Relaxed structures: amorphous SiO2/HfO2 with an oxide layer of 75% Ba and 25% P

Each slab has the added oxide between SiO2 below and HfO2 above. Learned potentials melted, quenched and relaxed it. DFT then relaxed only its middle, for up to 12 steps.

A slab (Ba6Hf24O107P2Si24), relaxed in r2SCAN:
163
Lattice="10.5 0 0 0 10.5 0 0 0 30" pbc="T T F"
O 5.556 5.339 5.418
O 2.915 6.08 5.445
O 4.749 7.971 5.538
O 3.831 10.454 5.457
O 6.627 9.704 5.561
O 1.243 9.675 5.692
Si 4.431 6.442 5.923
O 7.293 3.114 5.97
O 9.223 9.119 5.96
Si 5.069 9.499 5.997
O 1.045 4.351 6.079
O 0.517 7.113 6.077
Si 2.395 0.167 6.255
O 1.891 1.73 6.31
Si 1.555 5.878 6.334
O 9.864 2.401 6.381
Si 6.113 4.17 6.416
Si 0.204 8.68 6.468
Si 7.862 9.688 6.638
Si 0.844 2.901 6.815
Si 8.362 2.306 6.947
O 4.822 3.277 6.889
O 8.015 0.734 7.127
O 4.457 6.346 7.537
O 5.171 9.845 7.596
O 2.683 10.059 7.742
O 6.718 4.893 7.755
O 1.917 5.953 7.915
O 7.599 8.615 7.853
O 0.293 8.938 8.075
O 8.348 3.036 8.418
O 0.941 3.118 8.428
Si 4.509 2.993 8.468
Si 3.371 5.82 8.6
Si 4.021 10.445 8.578
O 3.85 1.557 8.667
Si 7.117 3.914 8.999
O 3.652 4.265 9.018
O 5.87 2.936 9.362
Si 7.556 8.611 9.471
Si 0.143 8.667 9.656
O 6.662 7.344 9.901
Si 0.846 3.214 10.046
O 3.167 6.588 9.997
O 9.081 8.63 10.042
O 4.079 9.795 10.037
O 6.982 10.013 10.078
O 7.539 4.862 10.247
O 0.641 7.223 10.153
O 1.005 9.859 10.35
O 1.303 4.696 10.529
O 1.82 2 10.575
O 9.936 2.884 10.79
Si 1.776 6.264 10.781
Si 6.621 6.092 10.979
Si 1.444 0.578 11.314
O 5.277 5.428 11.422
Si 7.059 0.068 11.607
Si 4.228 10.034 11.646
O 8.075 1.316 11.783
O 5.498 0.576 11.858
Ba 4.324 3.175 12.029
O 2.832 0.26 12.101
Si 9.53 1.992 12.145
O 7.528 6.725 12.194
O 0.191 0.823 12.298
O 1.825 6.498 12.351
O 4.474 8.708 12.476
O 7.46 9.404 12.632
Ba 9.691 5.435 12.976
Si 7.55 7.913 13.364
O 9.567 2.867 13.451
O 2.414 3.868 13.531
Hf 2.673 5.742 14.043
O 8.956 7.736 14.071
Si 4.713 8.556 14.145
O 6.194 7.816 14.246
O 5.262 2.701 14.369
O 7.821 4.9 14.65
O 3.533 7.558 14.64
O 4.73 9.95 14.884
O 4.481 5.075 15.01
O 1.188 5.742 15.222
Ba 0.865 2.986 15.435
P 4.9 3.674 15.456
Ba 0.325 8.601 15.638
Ba 6.732 0.657 15.826
P 7.692 4.521 16.074
O 6.247 3.809 16.339
O 3.809 3.118 16.402
O 8.671 3.399 16.523
O 9.088 10.146 16.478
O 7.769 5.677 17.081
Ba 3.764 6.815 17.341
O 2.311 8.838 18.015
O 10.377 1.512 18.231
O 10.266 8.198 18.2
O 5.1 8.737 18.233
O 2.552 1.298 18.271
O 5.121 1.283 18.274
O 7.818 1.321 18.308
O 7.773 8.357 18.317
O 4.761 4.719 18.37
O 10.071 4.86 18.376
Hf 8.952 10.057 18.441
Hf 3.864 2.924 18.528
Hf 9.037 2.986 18.594
Hf 8.913 6.677 18.584
Hf 3.689 10.143 18.726
O 2.158 3.407 19.532
O 2.058 6.52 19.46
O 7.383 3.374 19.683
Hf 1.173 8.375 19.697
Hf 6.424 1.332 19.849
Hf 1.121 1.35 19.795
O 7.404 6.398 19.822
Hf 6.296 8.374 19.791
Hf 0.934 4.979 19.902
Hf 5.99 4.956 19.908
O 7.468 10.101 20.056
O 10.277 10.145 20.121
O 2.287 10.11 20.212
O 4.902 3.015 20.318
O 10.194 3.057 20.326
O 4.968 6.707 20.339
O 10.114 6.674 20.317
O 4.969 10.179 20.353
O 0.85 1.383 21.964
O 6.1 1.383 21.962
O 0.851 4.883 21.966
O 6.101 4.885 21.964
O 0.854 8.378 21.969
O 6.102 8.381 21.965
O 3.573 1.391 22.158
O 8.823 1.382 22.156
O 3.572 4.894 22.16
O 8.824 4.886 22.16
O 3.573 8.389 22.159
O 8.825 8.383 22.159
Hf 4.688 3.142 22.446
Hf 9.938 3.135 22.447
Hf 4.691 6.64 22.448
Hf 4.689 10.139 22.446
Hf 9.939 10.134 22.447
Hf 9.943 6.635 22.451
Hf 2.103 1.389 23.548
Hf 7.351 1.382 23.547
Hf 7.354 4.884 23.549
Hf 7.354 8.383 23.549
Hf 2.103 4.89 23.552
Hf 2.106 8.387 23.553
O 0.807 3.14 23.922
O 6.057 3.138 23.92
O 0.812 6.634 23.927
O 6.061 6.635 23.922
O 0.808 10.139 23.922
O 6.056 10.137 23.921
O 3.249 3.141 23.972
O 8.498 3.132 23.97
O 3.255 6.642 23.979
O 8.503 6.635 23.977
O 3.249 10.141 23.971
O 8.498 10.133 23.971

A slab (Ba6Hf24O107P2Si24), relaxed in r2SCAN:
163
Lattice="10.5 0 0 0 10.5 0 0 0 30" pbc="T T F"
O 7.792 6.409 5.402
O 9.318 0.576 5.515
O 5.131 6.697 5.51
O 0.735 9.336 5.539
O 4.4 3.028 5.592
O 6.5 4.325 5.555
O 9.634 3.344 5.686
O 7.236 1.981 5.84
O 1.735 3.892 5.777
O 2.828 7.731 5.799
O 10.344 5.91 5.893
Si 6.416 5.857 5.976
Si 8.843 1.992 6.175
Si 5.953 2.95 6.157
O 9.013 8.357 6.155
Si 0.259 4.372 6.296
Si 9.833 9.723 6.252
Si 9.035 6.769 6.357
Si 2.049 9.017 6.397
Si 3.193 3.701 6.505
O 2.794 10.474 6.504
Si 3.943 6.858 6.612
O 3.531 5.275 6.986
O 3.059 2.506 7.627
O 6.294 5.914 7.606
O 9.304 1.963 7.744
O 5.747 2.725 7.745
O 4.352 7.884 7.848
Si 2.815 0.906 7.857
O 0.318 4.396 7.923
O 8.743 6.346 7.93
O 1.593 8.544 7.879
O 9.842 10.011 7.852
O 1.346 0.961 8.548
Si 10.226 0.905 8.578
O 3.918 0.04 8.742
Si 7.461 5.685 8.708
O 7.516 4.09 9.025
Si 4.192 8.944 9.072
Si 6.271 3.064 9.212
O 1.463 6.4 9.181
Si 0.926 4.911 9.331
Si 1.492 7.991 9.38
O 2.147 3.974 9.806
O 6.538 1.686 10.011
O 2.954 8.414 9.976
O 9.758 1.066 10.119
O 5.223 3.939 10.086
O 7.205 6.441 10.115
O 5.428 8.855 10.094
O 0.465 8.648 10.364
O 10.362 4.924 10.574
O 3.204 1.803 11.023
Si 2.589 3.225 11.181
Si 6.409 1.314 11.603
Si 9.408 1.452 11.693
Si 5.168 4.005 11.708
Si 6.983 6.436 11.724
Si 5.301 8.918 11.745
O 9.178 3.042 11.89
Ba 9.112 8.9 11.88
Ba 2.216 10.243 11.907
O 5.542 0.02 12.025
O 7.911 0.851 11.999
Si 10.38 4.104 11.978
O 1.252 3.246 12.133
O 3.607 4.211 12.06
O 5.922 5.341 12.234
O 6.574 7.953 12.163
O 5.866 2.672 12.327
O 8.404 6.227 12.423
O 4.002 8.442 12.479
O 10.427 0.672 12.612
O 10.37 4.96 13.344
O 10.326 7.554 13.642
Ba 2.472 6.627 13.744
Si 9.403 6.243 13.767
O 8.643 6.161 15.135
Ba 1.435 2.31 15.218
O 7.912 2.356 15.411
O 2.699 4.784 15.383
O 2.01 8.399 15.479
O 9.755 0.62 15.86
Ba 9.918 8.409 16.301
O 5.074 8.879 16.258
P 8.928 1.797 16.372
Ba 7.03 4.599 16.43
O 9.961 2.958 16.724
O 2.85 0.439 16.788
Hf 2.983 8.913 17.003
Hf 2.95 5.024 17.286
P 5.911 8.508 17.471
O 4.695 4.013 17.583
O 7.305 9.136 17.596
O 8.25 1.456 17.735
O 1.911 3.256 17.732
O 3.425 6.976 17.733
O 6.002 6.993 17.699
O 1.028 5.605 17.981
Hf 2.745 1.567 18.449
O 1.341 8.62 18.362
O 4.875 1.538 18.642
Hf 10.489 3.833 18.639
O 8.488 4.188 18.558
O 8.681 7.072 18.583
O 4.986 8.983 18.698
O 0.917 0.983 18.751
Hf 4.899 3.603 19.537
Hf 4.749 6.801 19.531
O 3.469 5.221 19.574
Hf 8.228 8.801 19.554
Hf 8.287 1.538 19.726
Hf 1.308 6.707 19.656
O 6.161 5.218 19.755
O 9.482 10.345 19.763
O 3.022 10.417 19.83
Hf 8.202 5.686 19.856
Hf 1.026 9.935 19.913
Hf 5.012 0.236 20.04
O 6.965 10.378 19.995
O 10.272 5.301 20.099
O 9.938 2.615 20.211
O 3.252 2.647 20.27
O 6.592 2.566 20.308
O 3.029 7.72 20.331
O 6.717 7.674 20.326
O 10.317 8.061 20.32
O 1.364 1.243 21.907
O 4.861 1.244 21.907
O 8.362 1.245 21.908
O 1.364 6.494 21.899
O 4.864 6.495 21.899
O 8.365 6.495 21.9
O 1.364 3.77 22.097
O 4.861 3.77 22.094
O 8.362 3.771 22.096
O 1.363 9.022 22.096
O 4.869 9.023 22.096
O 8.367 9.024 22.093
Hf 3.112 2.653 22.389
Hf 6.611 2.655 22.386
Hf 10.112 2.655 22.388
Hf 3.116 7.907 22.379
Hf 6.617 7.907 22.38
Hf 10.114 7.906 22.382
Hf 1.365 5.242 23.484
Hf 4.863 5.243 23.482
Hf 8.364 5.243 23.484
Hf 1.364 10.49 23.49
Hf 4.866 10.49 23.489
Hf 8.365 10.491 23.49
O 3.111 1.283 23.865
O 6.609 1.287 23.862
O 10.116 1.285 23.862
O 3.114 4.093 23.914
O 6.611 4.097 23.908
O 10.113 4.095 23.911
O 3.112 6.535 23.852
O 6.614 6.538 23.854
O 10.116 6.536 23.856
O 3.116 9.341 23.909
O 6.619 9.344 23.911
O 10.112 9.342 23.914

A slab (Ba6Hf24O107P2Si24), relaxed in r2SCAN:
163
Lattice="10.5 0 0 0 10.5 0 0 0 30" pbc="T T F"
O 3.676 7.601 5.306
O 3.082 10.198 5.44
O 5.307 5.463 5.521
O 2.122 2.226 5.602
O 2.661 4.949 5.596
O 0.123 4.007 5.798
O 5.762 9.239 5.813
Si 3.829 6.07 5.903
O 0.396 0.261 6.03
O 7.292 7.121 6.046
Si 4.127 9.036 5.985
O 7.866 4.524 6.055
O 8.358 9.813 6.11
Si 1.979 0.696 6.178
O 8.884 2.026 6.156
Si 1.704 3.715 6.159
Si 6.698 5.622 6.402
Si 9.169 3.607 6.48
Si 7.172 8.71 6.479
Si 9.377 0.523 6.608
O 3.804 6.419 7.486
O 4.008 9.13 7.601
O 2.336 0.606 7.773
O 1.901 3.538 7.762
O 6.119 5.39 7.954
O 9.402 3.874 8.065
O 7.287 8.563 8.113
O 9.405 0.626 8.235
O 8.967 6.445 8.349
Si 3.455 10.267 8.597
Si 4.685 5.792 8.677
Si 9.754 5.168 8.97
O 0.86 5.498 9.022
Si 8.414 7.812 9.023
O 4.608 0.813 9.12
Si 1.997 4.322 9.142
O 3.588 4.675 9.273
O 9.647 8.878 9.302
Si 9.865 10.462 9.608
O 2.968 9.366 9.887
O 0.84 0.586 9.951
O 5.028 6.655 9.972
O 1.232 3.321 10.187
O 9.272 5.13 10.547
O 7.943 7.37 10.527
Si 4.561 1.257 10.739
Si 1.461 1.841 10.774
O 9.061 0.483 10.937
O 3.023 1.806 10.968
O 5.683 2.256 11.146
Si 9.053 6.529 11.382
Si 4.662 6.5 11.548
Si 3.348 9.248 11.477
O 10.335 7.488 11.587
O 3.205 5.649 11.692
O 4.429 10.433 11.722
O 4.195 7.972 12.021
O 0.648 1.704 12.247
O 1.922 9.211 12.281
Si 9.756 0.709 12.405
O 5.742 5.845 12.475
Ba 7.026 3.515 12.657
O 1.363 4.455 12.836
Si 0.603 8.3 12.797
O 8.604 6.061 12.878
P 2.361 5.599 12.992
O 10.169 9.752 12.995
O 1.689 6.971 13.232
O 8.863 1.513 13.443
O 3.293 2.589 14.201
Hf 1.367 2.784 14.157
O 3.203 5.43 14.243
Si 8.758 7.021 14.192
O 10.224 7.719 14.268
O 7.576 8.021 14.426
O 5.607 3.894 14.983
Ba 5.393 6.545 14.978
O 5.447 1.249 15.17
Si 4.598 2.689 15.173
Ba 8.495 10.235 15.282
O 8.658 5.833 15.435
O 0.938 1.242 15.504
O 0.729 3.955 15.509
Ba 1.526 6.291 16.038
O 2.977 10.126 16.329
Si 1.55 0.313 16.681
O 3.901 2.471 16.687
O 6.312 9.555 16.717
Hf 4.791 0.318 16.776
P 8.41 6.098 16.948
O 0.303 9.734 16.937
O 7.174 6.967 17.137
O 3.593 7.156 17.363
O 9.622 6.918 17.462
Ba 10.302 2.952 17.639
O 8.294 4.797 17.731
O 1.827 1.287 18.047
O 1.97 4.213 18.438
Hf 6.602 8.526 18.44
O 5.304 1.394 18.523
O 8.224 1.645 18.516
Hf 3.388 2.843 18.607
Hf 10.461 8.567 18.572
O 8.513 9.271 18.625
O 5.098 4.018 18.679
O 4.743 9.403 18.682
O 1.775 9.394 18.866
Hf 3.211 7.98 19.025
Hf 6.74 2.768 19.152
O 1.094 6.938 19.173
O 6.056 6.896 19.537
Hf 8.572 0.326 20.133
O 10.362 1.259 20.128
Hf 1.62 0.351 20.218
O 3.317 1.461 20.183
Hf 1.691 5.232 20.165
Hf 5.057 5.342 20.227
Ba 8.662 6.188 20.162
Hf 5.018 0.207 20.282
O 3.403 6.532 20.366
O 6.765 9.432 20.47
O 6.777 1.479 20.637
O 6.831 4.223 20.623
O 10.461 4.385 20.626
O 10.233 9.232 20.56
O 3.361 4.025 20.658
O 3.393 9.433 20.781
O 1.602 0.051 22.329
O 5.102 0.054 22.324
O 8.593 0.053 22.326
O 1.604 5.303 22.334
O 5.106 5.306 22.336
O 8.595 5.304 22.337
O 1.606 2.774 22.523
O 5.103 2.777 22.528
O 8.601 2.777 22.526
O 1.605 8.024 22.525
O 5.108 8.023 22.528
O 8.604 8.023 22.525
Hf 3.355 3.89 22.816
Hf 6.852 3.894 22.819
Hf 10.355 3.89 22.814
Hf 3.357 9.138 22.809
Hf 6.854 9.14 22.809
Hf 10.354 9.139 22.811
Hf 1.604 1.301 23.913
Hf 5.103 1.3 23.912
Hf 8.601 1.303 23.912
Hf 1.605 6.553 23.917
Hf 5.106 6.553 23.922
Hf 8.604 6.554 23.921
O 3.356 0.004 24.282
O 6.849 0.007 24.284
O 10.347 0.006 24.282
O 3.352 2.446 24.342
O 6.852 2.449 24.342
O 10.355 2.447 24.335
O 3.355 5.256 24.291
O 6.852 5.257 24.299
O 10.355 5.256 24.289
O 3.355 7.698 24.34
O 6.857 7.702 24.344
O 10.355 7.699 24.34

A slab (Ba6Hf24O107P2Si24), relaxed in r2SCAN:
163
Lattice="10.5 0 0 0 10.5 0 0 0 30" pbc="T T F"
O 2.317 4.683 5.225
O 4.77 3.497 5.418
O 10.159 4.002 5.387
O 4.715 6.122 5.495
O 7.372 3.883 5.777
Si 3.841 4.795 5.817
O 1.594 2.268 5.998
Si 1.159 3.825 6.013
O 6.919 7.622 6.029
O 6.469 1.469 6.25
Si 6.066 3.047 6.301
Si 8.874 3.632 6.339
O 2.811 0.039 6.371
O 8.157 9.908 6.371
Si 5.41 7.195 6.505
O 8.982 2.022 6.632
O 4.389 8.449 6.573
O 9.612 7.793 6.785
Si 7.846 0.887 6.928
Si 8.081 8.376 6.913
Si 2.26 1.358 7.147
Si 3.17 9.232 7.264
O 3.602 4.779 7.416
O 1.856 8.238 7.431
O 1.033 4.197 7.6
O 8.996 4.578 7.661
O 5.712 3.369 7.873
Si 0.318 7.854 7.906
O 3.384 2.216 7.959
O 5.585 6.609 8.02
O 1.217 0.791 8.25
Si 4.162 3.597 8.358
O 7.768 0.681 8.513
Si 10.361 4.846 8.514
O 7.567 8.204 8.472
O 3.718 9.927 8.64
O 0.245 6.421 8.68
O 10.392 9.069 8.882
Si 6.744 6.955 9.169
Si 0.633 10.387 9.477
O 7.551 5.596 9.621
O 5.563 1.042 9.806
Si 7.139 1.29 9.857
O 3.793 4.064 9.88
O 9.909 4.234 9.935
Si 4.144 0.234 9.989
O 7.556 2.866 10
O 3.935 6.692 10.226
O 10.162 0.932 10.282
Si 8.275 4.302 10.323
O 6.221 7.588 10.579
O 1.546 9.702 10.633
O 3.231 1.27 10.739
Si 3.895 5.252 10.999
O 4.487 9.45 10.98
O 7.724 0.379 11.1
Si 4.704 7.856 11.096
Si 9.258 0.593 11.613
O 8.354 4.459 11.916
O 5.2 4.858 11.898
O 2.624 5.465 12.038
Ba 1.716 2.602 12.156
Si 1.218 9.531 12.251
O 10.046 9.87 12.344
O 9.174 1.955 12.478
O 4.164 7.546 12.602
O 1.541 7.96 12.614
Si 2.696 6.858 13.05
O 1.999 0.1 13.128
Si 8.361 3.296 13.073
Ba 4.769 0.543 13.237
O 6.715 3.05 13.257
Si 5.357 4.007 13.31
O 4.06 3.106 13.552
O 9.213 3.68 14.322
O 5.577 5.099 14.525
O 2.663 6.471 14.577
O 5.513 7.603 15.176
O 6.557 0.341 15.279
P 5.909 6.214 15.602
O 4.055 0.36 15.69
O 7.407 6.179 15.882
P 5.449 0.496 16.329
Ba 2.789 4.364 16.416
Ba 3.268 8.327 16.447
Ba 7.87 8.671 16.527
Ba 8.598 4.073 16.63
O 5.11 5.786 16.865
O 5.593 1.845 17.069
O 0.513 5.545 17.107
O 5.581 9.688 17.215
O 9.566 7.756 18.71
O 9.608 0.564 18.85
O 1.75 3.669 18.801
O 4.374 4.059 18.803
O 4.32 7.618 18.836
O 6.845 7.614 18.837
O 1.61 7.75 18.841
O 9.692 3.957 18.946
O 6.912 4.098 18.854
O 1.582 0.517 18.969
O 6.861 0.539 19.045
O 4.343 0.555 19.02
Hf 0.277 5.974 18.962
Hf 5.519 5.814 19.134
Hf 5.535 2.283 19.188
Hf 5.507 9.358 19.325
Hf 0.319 2.259 19.388
Hf 0.277 9.37 19.372
Hf 2.957 4.04 20.38
Hf 8.209 4.08 20.43
Hf 2.936 7.545 20.415
Hf 8.16 7.576 20.401
Hf 2.963 0.567 20.474
Hf 8.204 0.584 20.477
O 9.269 5.88 20.471
O 4.086 5.812 20.583
O 4.079 2.347 20.675
O 1.556 5.791 20.698
O 4.036 9.278 20.75
O 9.318 9.312 20.742
O 9.333 2.296 20.775
O 6.762 5.839 20.833
O 6.798 2.355 20.865
O 1.526 9.297 20.938
O 6.793 9.272 20.922
O 1.553 2.288 20.957
O 2.685 0.56 22.563
O 7.936 0.553 22.571
O 2.683 4.061 22.567
O 7.934 4.059 22.571
O 2.678 7.569 22.565
O 7.93 7.558 22.57
O 0.159 0.561 22.758
O 5.41 0.559 22.764
O 0.158 4.062 22.759
O 5.41 4.06 22.765
O 0.154 7.562 22.759
O 5.405 7.56 22.762
Hf 1.275 2.311 23.048
Hf 1.272 5.813 23.05
Hf 1.274 9.312 23.047
Hf 6.525 2.309 23.057
Hf 6.522 5.812 23.055
Hf 6.524 9.31 23.055
Hf 3.938 0.558 24.149
Hf 3.935 7.561 24.15
Hf 9.193 0.557 24.151
Hf 3.938 4.059 24.151
Hf 9.19 4.059 24.152
Hf 9.188 7.56 24.151
O 2.646 2.312 24.52
O 7.899 2.312 24.526
O 2.643 5.815 24.521
O 7.896 5.812 24.525
O 2.645 9.316 24.521
O 7.896 9.309 24.527
O 5.087 2.309 24.577
O 10.339 2.308 24.572
O 5.083 5.81 24.578
O 10.337 5.811 24.574
O 5.086 9.308 24.577
O 10.338 9.31 24.574

A slab (Ba6Hf24O107P2Si24), relaxed in r2SCAN:
163
Lattice="10.5 0 0 0 10.5 0 0 0 30" pbc="T T F"
O 1.498 8.148 5.25
O 4.139 8.991 5.38
O 9.318 9.075 5.352
O 6.758 9.815 5.619
O 3.448 6.298 5.67
Si 2.994 7.885 5.853
Si 0.307 8.926 6.041
O 0.81 10.486 6.144
Si 5.265 9.789 6.306
Si 8.231 9.89 6.278
O 5.073 0.924 6.48
O 8.931 0.849 6.67
O 4.364 3.748 6.711
O 0.397 2.699 6.922
Si 3.603 5.219 6.931
Si 0.012 1.104 7.033
Si 4.455 2.186 7.317
O 2.082 4.79 7.361
O 2.952 1.601 7.516
O 2.825 8.132 7.461
O 10.45 8.149 7.46
O 5.263 8.869 7.683
O 8.076 9.159 7.711
Si 1.056 3.74 8.031
O 4.382 6.175 8.039
O 8.307 6.559 8.13
Si 4.171 7.804 8.319
Si 9.045 8.014 8.289
O 0.596 0.721 8.531
O 5.297 2.321 8.716
Si 2.056 1.378 8.849
O 6.665 4.502 8.831
O 10.365 4.466 8.838
O 1.813 2.934 9.24
Si 7.534 5.798 9.34
Si 6.131 3.291 9.778
O 9.407 8.285 9.815
O 3.947 8.102 9.851
O 2.76 0.499 9.983
O 6.636 6.944 10.053
O 7.154 2.117 10.343
Si 9.886 4.267 10.362
O 8.534 5.147 10.45
Ba 5.627 10.247 10.451
O 9.664 2.677 10.618
O 8.728 0.124 11.024
O 5.402 3.888 11.079
Si 8.517 1.703 11.195
O 0.58 9.8 11.151
Si 9.466 9.061 11.261
Si 2.045 10.384 11.393
O 0.417 4.787 11.476
Si 3.705 7.758 11.501
O 4.12 6.119 11.617
Si 6.69 7.383 11.668
O 2.109 7.363 11.834
O 7.809 8.528 11.776
O 3.296 9.448 11.845
O 5.31 8.219 11.994
O 1.976 1.198 12.333
Si 5.183 5.08 12.265
O 6.603 5.959 12.437
O 10.048 8.006 12.431
O 8.252 2.053 12.752
Si 0.985 7.53 12.956
Si 0.55 4.607 13.074
O 1.701 3.554 13.482
Si 1.632 1.924 13.734
O 4.804 4.454 13.665
O 0.834 6.067 13.721
O 9.673 4.063 13.766
Si 9.161 2.519 14.049
O 0.046 1.618 14.103
O 1.484 8.591 14.096
O 2.675 1.504 14.851
Ba 5.592 2.38 15.098
O 8.296 2.323 15.346
P 1.913 8.664 15.622
O 3.391 8.959 15.739
Ba 4.082 5.898 15.85
O 6.155 7.47 16.173
O 1.151 9.878 16.203
O 1.532 7.35 16.277
O 7.915 5.687 16.466
Ba 10.347 5.439 16.564
Ba 9.2 0.26 16.691
Hf 2.696 0.846 16.818
O 4.58 0.934 16.92
P 7.41 7.031 16.907
O 8.551 8.102 16.897
O 5.038 3.904 16.956
O 1.737 2.481 17.39
Ba 4.996 8.973 18.047
O 7.072 7.083 18.472
O 2.637 10.15 18.635
O 9.654 1.727 18.714
Hf 5.091 3.508 18.846
O 10.36 7.081 18.823
O 3.079 7.358 18.777
O 7.325 9.896 18.764
O 3.211 4.679 18.864
O 10.265 9.643 18.905
O 10.312 4.303 18.977
O 6.924 4.527 18.99
Hf 1.729 3.282 19.231
Hf 8.655 8.374 19.189
O 6.56 2.057 19.254
Hf 1.465 8.375 19.254
O 3.635 2.198 19.516
Hf 8.417 3.142 19.476
Hf 3.1 0.538 20.442
Hf 6.906 0.459 20.416
Hf 10.172 0.598 20.386
Hf 6.724 5.92 20.449
Hf 3.366 6.05 20.392
O 1.345 1.746 20.495
Hf 10.329 5.784 20.467
O 5.125 7.066 20.454
O 8.515 6.985 20.64
O 4.995 10.228 20.715
O 5.034 4.517 20.819
O 1.517 7.042 20.773
O 8.509 1.754 20.934
O 1.543 4.525 20.92
O 1.505 9.705 20.905
O 8.574 9.67 20.918
O 8.607 4.486 20.968
O 3.268 0.412 22.565
O 6.788 0.414 22.57
O 10.283 0.419 22.571
O 3.284 5.665 22.569
O 6.766 5.668 22.57
O 10.284 5.669 22.566
O 3.277 3.136 22.752
O 6.773 3.141 22.758
O 10.278 3.146 22.768
O 3.281 8.388 22.76
O 6.784 8.392 22.768
O 10.283 8.392 22.758
Hf 1.531 4.259 23.049
Hf 5.031 9.503 23.049
Hf 5.023 4.261 23.053
Hf 8.525 4.257 23.051
Hf 1.532 9.509 23.051
Hf 8.535 9.511 23.057
Hf 3.275 1.672 24.146
Hf 6.776 1.675 24.149
Hf 10.283 6.925 24.148
Hf 10.279 1.673 24.154
Hf 3.28 6.921 24.153
Hf 6.779 6.921 24.154
O 1.527 0.381 24.526
O 5.026 0.381 24.513
O 8.533 0.383 24.528
O 1.532 5.632 24.52
O 5.025 5.629 24.531
O 8.528 5.631 24.517
O 1.532 2.823 24.577
O 5.023 2.821 24.577
O 8.521 2.822 24.576
O 1.53 8.073 24.578
O 5.03 8.071 24.58
O 8.535 8.071 24.58

A slab (Ba6Hf24O107P2Si24), relaxed in r2SCAN:
163
Lattice="10.5 0 0 0 10.5 0 0 0 30" pbc="T T F"
O 9.98 6.447 5.193
O 8.835 9.25 5.213
O 1.002 4.284 5.539
O 8.344 1.584 5.62
Si 9.176 7.733 5.831
O 8.813 4.104 5.934
O 4.013 0.08 5.994
O 3.7 4.014 5.956
Si 10.143 5.045 6.033
O 7.734 7.048 6.023
O 5.351 8.254 5.987
Si 8.335 0.041 6.142
O 2.123 1.965 6.059
O 6.27 3.27 6.205
Si 2.203 3.553 6.364
O 1.362 9.98 6.418
Si 7.845 2.907 6.455
O 6.756 10.362 6.481
Si 2.582 0.539 6.647
O 5.545 5.747 6.574
Si 5.262 9.753 6.61
Si 6.294 7.138 6.704
Si 5.084 4.227 6.772
O 10.095 8.07 7.128
O 9.394 0.018 7.397
Si 0.196 9.522 7.483
O 10.331 5.324 7.635
O 1.98 3.914 7.953
O 7.871 2.614 8.07
O 2.798 0.661 8.246
O 4.989 9.603 8.197
O 4.756 4.007 8.342
O 6.611 7.559 8.252
Si 0.583 4.335 8.682
O 10.26 2.956 8.855
O 0.914 9.46 8.932
O 4.366 6.853 9.022
Si 5.341 8.203 9.063
Si 8.745 2.765 9.396
Si 4.651 5.273 9.491
Si 2.21 10.284 9.472
O 0.764 5.155 10.056
O 8.245 4.031 10.245
O 3.107 9.163 10.252
O 8.66 1.472 10.354
O 3.361 4.979 10.432
O 6.013 5.33 10.365
O 5.798 8.611 10.531
O 1.699 0.868 10.551
Si 1.98 5.442 11.104
Si 7.132 4.567 11.311
O 8.017 9.679 11.31
O 1.818 7.059 11.401
Si 8.656 0.612 11.697
Si 2.791 8.405 11.717
Si 6.595 9.004 11.866
O 6.28 3.338 11.962
Ba 9.416 7.235 12.021
Si 1.266 0.536 12.06
O 10.154 0.344 12.239
O 1.586 4.59 12.434
O 7.907 5.403 12.375
O 1.846 9.559 12.458
O 3.978 7.918 12.593
O 3.815 3.449 12.702
O 5.814 10.167 12.7
O 1.634 1.844 12.947
O 7.133 7.921 12.863
O 7.86 1.24 12.973
Si 2.305 3.353 13.298
Si 5.323 3.39 13.274
Si 6.468 0.755 13.69
O 5.423 1.919 13.996
O 5.682 4.445 14.385
Ba 5.357 7.029 14.469
O 2.164 3.438 14.861
O 6.895 0.244 15.174
Ba 0.452 1.247 15.651
O 0.228 9.023 15.882
O 4.946 9.313 15.928
Ba 7.805 4.896 16.13
P 6.236 9.952 16.4
Ba 4.123 3.276 16.614
O 7.316 8.919 16.679
O 9.946 3.46 16.877
O 5.641 5.843 16.914
Ba 2.594 8.716 17.225
Hf 9.377 8.766 17.179
O 9.018 6.745 17.266
O 5.987 0.468 17.523
O 2.091 0.755 17.482
O 1.865 3.894 17.466
O 9.351 0.282 17.668
P 0.473 3.835 17.907
O 4.248 4.507 18.823
O 0.077 5.019 18.817
Hf 5.578 6.002 18.845
O 7.53 5.046 18.948
O 10.454 8.183 18.88
O 0.385 2.66 19.034
O 4.159 7.483 18.989
O 7.406 2.443 19.128
O 7.269 7.581 19.228
O 3.974 1.899 19.326
Hf 8.993 6.446 19.283
Hf 2.061 1.096 19.398
Hf 9.108 1.26 19.375
Hf 5.857 1.111 19.577
O 2.484 9.703 19.825
O 7.732 0.025 20.062
O 0.202 0.265 20.223
O 5.329 9.884 20.41
Hf 3.893 3.722 20.621
Hf 7.442 3.857 20.705
Hf 3.88 8.43 20.681
Hf 0.521 8.854 20.697
O 2.202 4.807 20.783
O 5.673 4.86 20.817
Hf 7.155 8.757 20.787
Hf 0.466 3.947 20.854
O 9.188 5.076 20.932
O 9.15 7.881 21.107
O 2.067 2.314 21.156
O 5.758 2.317 21.204
O 9.169 2.468 21.159
O 5.621 7.524 21.305
O 2.058 7.658 21.258
O 0.381 3.567 22.863
O 3.88 3.566 22.866
O 7.385 3.57 22.869
O 0.386 8.816 22.875
O 3.895 8.819 22.874
O 7.391 8.821 22.878
O 0.387 1.042 23.057
O 3.886 1.043 23.064
O 7.387 1.047 23.07
O 0.386 6.295 23.061
O 3.886 6.296 23.061
O 7.386 6.297 23.068
Hf 2.135 2.161 23.348
Hf 5.635 2.161 23.355
Hf 9.138 2.162 23.351
Hf 2.137 7.412 23.356
Hf 5.638 7.413 23.36
Hf 9.138 7.415 23.361
Hf 0.384 4.825 24.446
Hf 3.883 4.826 24.448
Hf 7.385 4.827 24.452
Hf 0.388 10.079 24.453
Hf 3.888 10.078 24.455
Hf 7.388 10.079 24.459
O 2.133 3.536 24.816
O 5.633 3.536 24.822
O 9.135 3.537 24.82
O 2.14 8.787 24.825
O 5.638 8.789 24.83
O 9.138 8.788 24.833
O 2.135 0.729 24.879
O 5.634 0.729 24.884
O 9.141 0.73 24.881
O 2.135 5.976 24.877
O 5.632 5.975 24.883
O 9.137 5.976 24.881
